Relaxed surfaces of Hf3Al4C6 (R-3m)

Miller indices refer to the conventional cell with roughly a = 3.3 Å, c = 48.9 Å. A slab's termination, or an adsorbate's site, needn't be the most stable one. Unless it was free, the lattice is the bulk crystal's, which may come from another functional.

A (0001) slab (4 Al, 6 C and 3 Hf atoms), relaxed in r2SCAN:
13
Lattice="3.3123 0 0 -1.6562 2.8686 0 0 0 29.4481" pbc="T T F"
Al 0 0 7.592
C 1.656 0.956 7.807
Al 1.656 0.956 9.766
C 0 0 10.68
Hf 0 1.912 12.059
C 1.656 0.956 13.381
Hf 0 0 14.724
C 0 1.912 16.067
Hf 1.656 0.956 17.389
C 0 0 18.768
Al 0 1.912 19.682
C 0 1.912 21.641
Al 0 0 21.856
